Relaxed surfaces of MgGeV2O8 (C2/m)

Miller indices refer to the conventional cell with roughly a = 8.2 Å, b = 5.5 Å, c = 6.1 Å, beta = 91.5°. A slab's termination, or an adsorbate's site, needn't be the most stable one. Unless it was free, the lattice is the bulk crystal's, which may come from another functional.

A (112) slab (5 Ge, 5 Mg, 40 O and 10 V atoms), relaxed in r2SCAN:
60
Lattice="4.9575 0 0 1.1473 11.1058 0 0 0 28.1105" pbc="T T F"
O 3.636 9.868 7.079
O 3.554 2.728 8.304
O 1.024 0.676 8.379
O 2.365 5.362 8.413
V 3.378 10.486 8.511
O 3.616 0.179 9.087
Ge 4.741 1.672 9.116
V 2.506 3.865 9.166
Mg 2.998 7.02 9.205
O 0.905 3.146 9.567
O 3.242 9.018 9.621
O 4.82 6.459 9.727
O 3.247 4.154 10.601
O 4.432 1.607 10.935
O 2.092 7.321 11.019
O 1.368 9.96 11.062
V 5.391 6.786 11.225
Mg 4.948 3.467 11.5
Ge 2.905 9 11.479
V 4.264 0.061 11.797
O 4.472 8.031 11.875
O 3.745 10.584 12.072
O 5.379 5.34 12.25
O 1.659 2.592 12.373
O 4.958 0.352 13.232
O 2.36 8.801 13.293
O 3.982 3.56 13.472
O 3.246 6.11 13.624
V 2.329 2.964 13.795
Ge 4.801 5.148 14.055
Mg 2.896 10.701 14.055
V 2.315 7.332 14.315
O 1.398 4.186 14.487
O 5.62 6.737 14.639
O 2.284 1.495 14.817
O 4.644 9.944 14.878
O 2.985 7.705 15.738
O 4.222 4.956 15.86
O 2.046 10.818 16.038
O 5.129 2.265 16.236
V 5.338 10.236 16.313
Ge 1.739 1.296 16.632
Mg 4.653 6.829 16.611
V 4.211 3.51 16.885
O 3.276 0.336 17.049
O 2.553 2.975 17.092
O 5.169 8.689 17.176
O 1.397 6.142 17.509
O 4.782 3.837 18.384
O 1.402 1.278 18.489
O 3.739 7.151 18.544
Mg 1.646 3.276 18.906
V 2.138 6.431 18.944
Ge 4.86 8.624 18.995
O 5.986 10.117 19.024
V 2.413 10.916 19.599
O 2.279 4.934 19.698
O 3.62 9.62 19.732
O 1.09 7.568 19.806
O 1.008 0.428 21.032

A (10-1) slab (5 Ge, 5 Mg, 40 O and 10 V atoms), relaxed in r2SCAN:
60
Lattice="5.5482 0 0 0 10.1454 0 0 0 26.8948" pbc="T T F"
O 0 3.543 7.017
O 0 8.456 7.417
O 1.459 6.044 7.529
O 4.089 6.044 7.529
V 0 6.89 7.985
Ge 2.774 5.285 8.546
V 0 3.359 8.583
Mg 0 9.983 8.627
O 0 1.71 8.902
O 1.538 4.093 9.293
O 4.01 4.093 9.293
O 0 6.999 9.692
O 2.774 6.59 9.814
O 2.774 1.448 9.889
O 1.297 9.274 10.013
O 4.252 9.274 10.013
V 2.774 10.111 10.54
Mg 2.774 3.259 10.825
Ge 0 8.301 11.016
V 2.774 6.561 11.49
O 2.774 5.011 11.955
O 1.289 7.367 12.047
O 4.259 7.367 12.047
O 2.774 0.081 12.213
O 0 4.764 12.338
O 0 9.699 12.271
O 1.484 2.424 12.4
O 4.064 2.424 12.4
V 0 3.259 12.942
Ge 2.774 1.481 13.447
Mg 0 6.553 13.447
V 0 9.848 13.952
O 1.484 0.537 14.495
O 4.064 0.537 14.495
O 0 3.408 14.624
O 0 8.343 14.557
O 2.774 2.881 14.682
O 1.289 5.74 14.848
O 4.259 5.74 14.848
O 2.774 8.096 14.94
V 2.774 6.546 15.405
Ge 0 4.806 15.879
Mg 2.774 9.848 16.07
V 2.774 2.996 16.355
O 1.297 3.833 16.881
O 4.252 3.833 16.881
O 2.774 1.513 17.005
O 2.774 6.517 17.081
O 0 6.108 17.203
O 1.538 9.014 17.602
O 4.01 9.014 17.602
O 0 1.252 17.992
Mg 0 3.124 18.267
Ge 2.774 7.822 18.349
V 0 9.748 18.312
V 0 6.217 18.909
O 1.459 7.063 19.365
O 4.089 7.063 19.365
O 0 4.651 19.478
O 0 9.564 19.878

A (11-2) slab (4 Ge, 4 Mg, 32 O and 8 V atoms), relaxed in r2SCAN with the first 22 atoms held:
48
Lattice="4.9575 0 0 -1.3563 10.9883 0 0 0 23.9638" pbc="T T F"
O 2.105 8.544 9.971
O 4.412 0.054 10.19
O 0.142 2.732 10.247
V -0.695 6.069 10.267
Mg 1.853 3.819 10.701
Ge 3.653 9.313 10.701
V 4.4 1.569 11.135
O 3.564 4.906 11.155
O -0.706 7.584 11.213
O 0.244 10.082 11.431
O 2.749 2.099 11.561
O 2.809 9.357 12.403
O 0.357 1.374 12.533
O 1.307 3.873 12.751
O 1.994 6.551 12.808
V 1.158 9.888 12.829
Ge 1.905 2.143 13.263
Mg 3.706 7.638 13.263
V 1.296 5.388 13.696
O 0.46 8.724 13.717
O 2.503 0.414 13.774
O 3.453 2.913 13.992
O 3.474 2.005 6.868
O 1.619 4.507 7.006
V 2.185 2.765 7.574
O 1.166 7.301 7.632
O 1.868 10.046 7.702
O 1.055 1.559 7.795
Mg 4.363 0.639 8.04
Ge 1.758 5.754 8.162
V 1.192 8.831 8.568
O 3.4 6.175 8.79
O 2.723 3.274 9.071
O -0.427 9.202 9.051
O 0.948 5.478 9.786
O -0.347 5.979 14.177
O 1.028 2.255 14.912
O 2.835 8.183 14.893
O 2.159 5.282 15.174
V 4.367 2.625 15.395
Ge 3.801 5.702 15.802
Mg 1.195 10.817 15.923
O -0.454 9.897 16.168
O 3.691 1.41 16.262
O 4.393 4.155 16.332
V 3.373 8.691 16.39
O 3.94 6.949 16.958
O 2.084 9.451 17.096

A (11-1) slab (3 Ge, 3 Mg, 24 O and 6 V atoms), relaxed in r2SCAN with the first 12 atoms held:
36
Lattice="4.9575 0 0 1.7484 7.6133 0 0 0 24.8038" pbc="T T F"
O 3.349 5.653 10.977
O 5.099 1.864 11.086
V 4.4 0.47 11.531
O 5.914 4.643 11.648
Mg 1.853 2.735 11.879
O 2.749 0.826 12.11
V 4.263 4.999 12.227
O 3.564 3.605 12.672
O 2.105 7.43 12.781
O 4.251 6.108 13.628
Ge 1.905 0.295 13.727
O 1.307 2.096 13.827
O 4.688 5.944 6.619
O 3.281 3.521 7.196
O 1.022 1.805 7.837
V 4.069 5.04 7.767
V 2.475 2.436 8.339
Mg 0.116 0.15 8.404
O 2.68 5.923 8.473
O 3.397 1.107 8.599
O 5.258 4.76 8.978
O 2.373 3.387 9.873
Ge 1.776 5.167 10.018
O 6.18 6.949 10.188
O 3.444 0.786 14.701
O 2.007 4.638 14.839
V 1.228 3.253 15.149
O 2.785 7.417 15.375
O 4.503 3.606 15.49
Mg 3.685 5.566 15.785
V 4.363 0.211 15.99
O 1.965 2.518 16.503
O 5.39 6.471 16.503
Ge 3.615 3.053 17.028
O 4.334 1.472 17.286
O 3.458 4.606 17.635
